Relaxed structures from a DFT study of SiI3OC(CH3)(CHC(CH3)(O)) adsorbed on Si-terminated MnP-type RhSi(011) (axes b < a < c)

They can include metastable forms and reference structures, such as a clean host or a free molecule. Learned potentials proposed many of the starting structures, and made any amorphous part.

A slab (C5H7I3O2Rh48Si49), relaxed in rev-vdW-DF2 with the first 48 atoms held:
114
Lattice="13.2151 0 0 -5.5688 11.9845 0 0 0 25" pbc="T T F"
Si 12.645 1.027 6
Si 5.431 1.414 6
Si 7.949 4.023 6
Si 0.735 4.41 6
Si 3.253 7.019 6
Si 9.255 7.406 6
Si -1.443 10.016 6
Si 4.559 10.403 6
Rh 10.353 0.718 6.726
Rh 1.421 2.201 6.726
Rh 5.657 3.714 6.726
Rh 9.94 5.197 6.726
Rh 0.961 6.71 6.726
Rh 5.244 8.194 6.726
Rh -3.735 9.707 6.726
Rh 0.548 11.19 6.726
Rh 3.475 0.243 6.992
Rh 7.711 1.756 6.992
Rh -1.221 3.239 6.992
Rh 3.015 4.752 6.992
Rh 7.298 6.235 6.992
Rh -1.681 7.748 6.992
Rh 2.602 9.231 6.992
Rh 6.838 10.744 6.992
Si 3.701 2.543 7.718
Si 9.702 2.93 7.718
Si -0.995 5.539 7.718
Si 5.006 5.926 7.718
Si 7.524 8.535 7.718
Si 0.31 8.922 7.718
Si 2.828 11.531 7.718
Si -4.386 11.918 7.718
Si 0.161 2.173 8.795
Si 6.162 2.559 8.795
Si 8.68 5.169 8.795
Si 1.466 5.556 8.795
Si 3.984 8.165 8.795
Si -3.23 8.552 8.795
Si -0.712 11.161 8.795
Si 5.289 11.548 8.795
Rh 6.848 0.35 9.521
Rh 11.084 1.863 9.521
Rh 2.152 3.346 9.521
Rh 6.388 4.859 9.521
Rh -2.544 6.343 9.521
Rh 1.692 7.856 9.521
Rh 5.975 9.339 9.521
Rh -3.004 10.852 9.521
Rh 4.228 1.407 9.738
Rh 8.438 2.922 9.739
Rh -0.469 4.39 9.729
Rh 3.746 5.918 9.737
Rh 8.05 7.388 9.71
Rh -0.953 8.912 9.731
Rh 3.357 10.387 9.722
Rh 7.568 11.909 9.72
Si 9.126 0.708 10.475
Si 1.93 1.084 10.482
Si 4.447 3.699 10.544
Si 10.452 4.077 10.469
Si -0.268 6.695 10.475
Si 5.755 7.08 10.48
Si 8.246 9.693 10.478
Si 1.059 10.07 10.453
Si 5.59 0.466 11.631
Si 11.712 0.783 11.659
Si 0.948 3.447 11.679
Si 6.946 3.828 11.697
Si 9.421 6.451 11.653
Si 2.306 6.744 11.658
Si 4.792 9.412 11.697
Si -2.399 9.785 11.668
Rh 3.297 0.16 12.248
Rh 7.124 6.174 12.195
Rh -1.685 7.566 12.245
Rh 2.438 9.14 12.204
Rh 6.85 10.566 12.233
Rh 7.696 1.579 12.264
Rh -1.377 3.163 12.251
Rh 3.041 4.552 12.263
Rh 0.713 1.162 12.487
Rh 9.218 4.151 12.473
Rh 0.317 5.623 12.5
Rh 4.503 7.136 12.458
Rh 8.836 8.616 12.479
Rh -0.162 10.15 12.471
Rh 4.14 11.614 12.491
Rh 5.034 2.627 12.627
Si 9.946 1.944 13.024
Si -1.998 5.333 13.024
Si 0.544 7.936 13.019
Si 1.844 11.303 12.983
Si 2.708 2.345 13.136
Si -4.165 10.922 13.078
Si 6.58 8.293 13.239
Si 5.248 5.006 13.321
O 6.222 8.392 14.908
H 4.172 10.034 14.867
I 6.073 1.733 15.091
C 5.246 5.457 15.23
C 4.467 6.759 15.204
C 4.923 8.049 15.193
H 7.289 6.176 15.314
H 3.403 6.629 15.418
C 4.089 9.216 15.606
H 3.033 8.947 15.736
C 6.609 5.543 15.899
I 2.087 2.21 15.993
H 7.066 4.545 15.97
O 4.371 4.572 16.003
Si 4.422 3.039 16.502
H 4.487 9.604 16.559
H 6.51 5.972 16.91
I 4.857 2.869 18.925

A slab (C5H7I3O2Rh48Si49), relaxed in rev-vdW-DF2 with the first 48 atoms held:
114
Lattice="13.2151 0 0 -5.5688 11.9845 0 0 0 25" pbc="T T F"
Si 12.645 1.027 6
Si 5.431 1.414 6
Si 7.949 4.023 6
Si 0.735 4.41 6
Si 3.253 7.019 6
Si 9.255 7.406 6
Si -1.443 10.016 6
Si 4.559 10.403 6
Rh 10.353 0.718 6.726
Rh 1.421 2.201 6.726
Rh 5.657 3.714 6.726
Rh 9.94 5.197 6.726
Rh 0.961 6.71 6.726
Rh 5.244 8.194 6.726
Rh -3.735 9.707 6.726
Rh 0.548 11.19 6.726
Rh 3.475 0.243 6.992
Rh 7.711 1.756 6.992
Rh -1.221 3.239 6.992
Rh 3.015 4.752 6.992
Rh 7.298 6.235 6.992
Rh -1.681 7.748 6.992
Rh 2.602 9.231 6.992
Rh 6.838 10.744 6.992
Si 3.701 2.543 7.718
Si 9.702 2.93 7.718
Si -0.995 5.539 7.718
Si 5.006 5.926 7.718
Si 7.524 8.535 7.718
Si 0.31 8.922 7.718
Si 2.828 11.531 7.718
Si -4.386 11.918 7.718
Si 0.161 2.173 8.795
Si 6.162 2.559 8.795
Si 8.68 5.169 8.795
Si 1.466 5.556 8.795
Si 3.984 8.165 8.795
Si -3.23 8.552 8.795
Si -0.712 11.161 8.795
Si 5.289 11.548 8.795
Rh 6.848 0.35 9.521
Rh 11.084 1.863 9.521
Rh 2.152 3.346 9.521
Rh 6.388 4.859 9.521
Rh -2.544 6.343 9.521
Rh 1.692 7.856 9.521
Rh 5.975 9.339 9.521
Rh -3.004 10.852 9.521
Rh 4.232 1.396 9.733
Rh 8.44 2.918 9.724
Rh -0.473 4.393 9.729
Rh 3.744 5.919 9.733
Rh 8.051 7.389 9.728
Rh -0.96 8.907 9.719
Rh 3.359 10.384 9.695
Rh 7.566 11.911 9.732
Si 1.065 10.077 10.44
Si 9.117 0.702 10.49
Si 1.932 1.084 10.476
Si 4.432 3.695 10.493
Si 10.447 4.078 10.487
Si -0.261 6.705 10.5
Si 5.754 7.076 10.466
Si 8.247 9.697 10.481
Si 4.739 9.47 11.65
Si 5.664 0.431 11.719
Si 11.686 0.8 11.684
Si 0.907 3.47 11.666
Si 7.022 3.779 11.654
Si 9.458 6.462 11.674
Si 2.268 6.817 11.705
Si -2.4 9.765 11.654
Rh 2.438 9.173 12.143
Rh 3.321 0.165 12.242
Rh 7.713 1.569 12.238
Rh 7.144 6.172 12.246
Rh -1.392 3.164 12.262
Rh 3.015 4.582 12.255
Rh -1.661 7.563 12.262
Rh 6.838 10.576 12.263
Rh -0.179 10.124 12.389
Rh 0.716 1.169 12.494
Rh 5.021 2.637 12.54
Rh 9.237 4.173 12.503
Rh 0.332 5.644 12.498
Rh 4.532 7.174 12.477
Rh 8.838 8.638 12.504
Rh 4.12 11.615 12.497
Si 2.708 2.349 13.026
Si 5.24 4.977 12.985
Si 6.528 8.343 13.031
Si -4.146 10.947 13.042
Si 9.908 1.937 13.089
Si -1.968 5.35 13.07
Si 0.555 7.994 13.271
Si 1.818 11.243 13.296
O 0.784 8.063 14.948
H 3.129 6.752 15.039
C 1.557 11.046 15.247
H -0.405 10.145 15.287
H -0.446 11.921 15.322
C 1.981 8.504 15.485
I 5.709 2.86 15.637
C 2.315 9.806 15.622
C 0.097 11.037 15.685
O 7.868 0.165 15.865
C 2.868 7.38 15.912
H 3.309 10.003 16.032
I 9.681 2.809 16.389
H 3.793 7.745 16.376
Si 7.578 1.54 16.649
H 2.336 6.728 16.622
H 0.035 10.989 16.786
I 7.084 1.207 19.036

A slab (C5H7I3O2Rh48Si49), relaxed in rev-vdW-DF2 with the first 48 atoms held:
114
Lattice="13.2151 0 0 -5.5688 11.9845 0 0 0 25" pbc="T T F"
Si 12.645 1.027 6
Si 5.431 1.414 6
Si 7.949 4.023 6
Si 0.735 4.41 6
Si 3.253 7.019 6
Si 9.255 7.406 6
Si -1.443 10.016 6
Si 4.559 10.403 6
Rh 10.353 0.718 6.726
Rh 1.421 2.201 6.726
Rh 5.657 3.714 6.726
Rh 9.94 5.197 6.726
Rh 0.961 6.71 6.726
Rh 5.244 8.194 6.726
Rh -3.735 9.707 6.726
Rh 0.548 11.19 6.726
Rh 3.475 0.243 6.992
Rh 7.711 1.756 6.992
Rh -1.221 3.239 6.992
Rh 3.015 4.752 6.992
Rh 7.298 6.235 6.992
Rh -1.681 7.748 6.992
Rh 2.602 9.231 6.992
Rh 6.838 10.744 6.992
Si 3.701 2.543 7.718
Si 9.702 2.93 7.718
Si -0.995 5.539 7.718
Si 5.006 5.926 7.718
Si 7.524 8.535 7.718
Si 0.31 8.922 7.718
Si 2.828 11.531 7.718
Si -4.386 11.918 7.718
Si 0.161 2.173 8.795
Si 6.162 2.559 8.795
Si 8.68 5.169 8.795
Si 1.466 5.556 8.795
Si 3.984 8.165 8.795
Si -3.23 8.552 8.795
Si -0.712 11.161 8.795
Si 5.289 11.548 8.795
Rh 6.848 0.35 9.521
Rh 11.084 1.863 9.521
Rh 2.152 3.346 9.521
Rh 6.388 4.859 9.521
Rh -2.544 6.343 9.521
Rh 1.692 7.856 9.521
Rh 5.975 9.339 9.521
Rh -3.004 10.852 9.521
Rh 4.224 1.387 9.722
Rh 8.437 2.925 9.725
Rh -0.473 4.391 9.73
Rh 3.743 5.924 9.7
Rh 8.05 7.388 9.723
Rh -0.952 8.915 9.731
Rh 3.352 10.383 9.73
Rh 7.572 11.906 9.731
Si 4.436 3.712 10.447
Si 9.127 0.711 10.468
Si 1.926 1.095 10.505
Si 10.425 4.083 10.509
Si -0.271 6.699 10.469
Si 5.76 7.067 10.47
Si 8.257 9.692 10.495
Si 1.056 10.069 10.48
Si 2.315 6.784 11.643
Si 5.61 0.445 11.655
Si 11.737 0.788 11.66
Si 0.965 3.432 11.708
Si 6.971 3.832 11.728
Si 9.425 6.457 11.664
Si 4.754 9.454 11.667
Si -2.386 9.796 11.673
Rh 3.03 4.571 12.146
Rh 3.303 0.178 12.247
Rh 7.713 1.586 12.227
Rh 7.125 6.171 12.234
Rh -1.372 3.169 12.251
Rh -1.675 7.576 12.255
Rh 2.446 9.162 12.256
Rh 6.848 10.562 12.268
Rh 5.016 2.613 12.401
Rh 0.736 1.192 12.525
Rh 0.335 5.632 12.483
Rh 4.525 7.153 12.45
Rh 8.847 8.638 12.52
Rh -0.151 10.16 12.507
Rh 4.146 11.629 12.49
Rh 9.236 4.173 12.59
Si 9.96 1.937 12.998
Si -1.951 5.347 13.015
Si 0.553 7.94 13.03
Si 1.849 11.343 13.043
Si 6.525 8.31 13.067
Si -4.141 10.957 13.076
Si 2.771 2.375 13.284
Si 5.153 4.942 13.262
O 2.887 2.544 14.972
H 4.367 0.293 15.162
C 4.932 4.837 15.221
H 2.761 4.984 15.168
H 3.608 6.552 15.289
C 4.153 2.396 15.521
C 5.052 3.405 15.64
I 8.963 4.021 15.638
C 3.616 5.501 15.621
O 5.97 5.683 15.797
C 4.425 1.006 16.004
H 6.016 3.111 16.062
I 8.313 7.9 16.372
H 5.414 0.926 16.473
Si 7.346 5.651 16.622
H 3.654 0.708 16.732
H 3.513 5.468 16.718
I 7.026 5.064 18.987
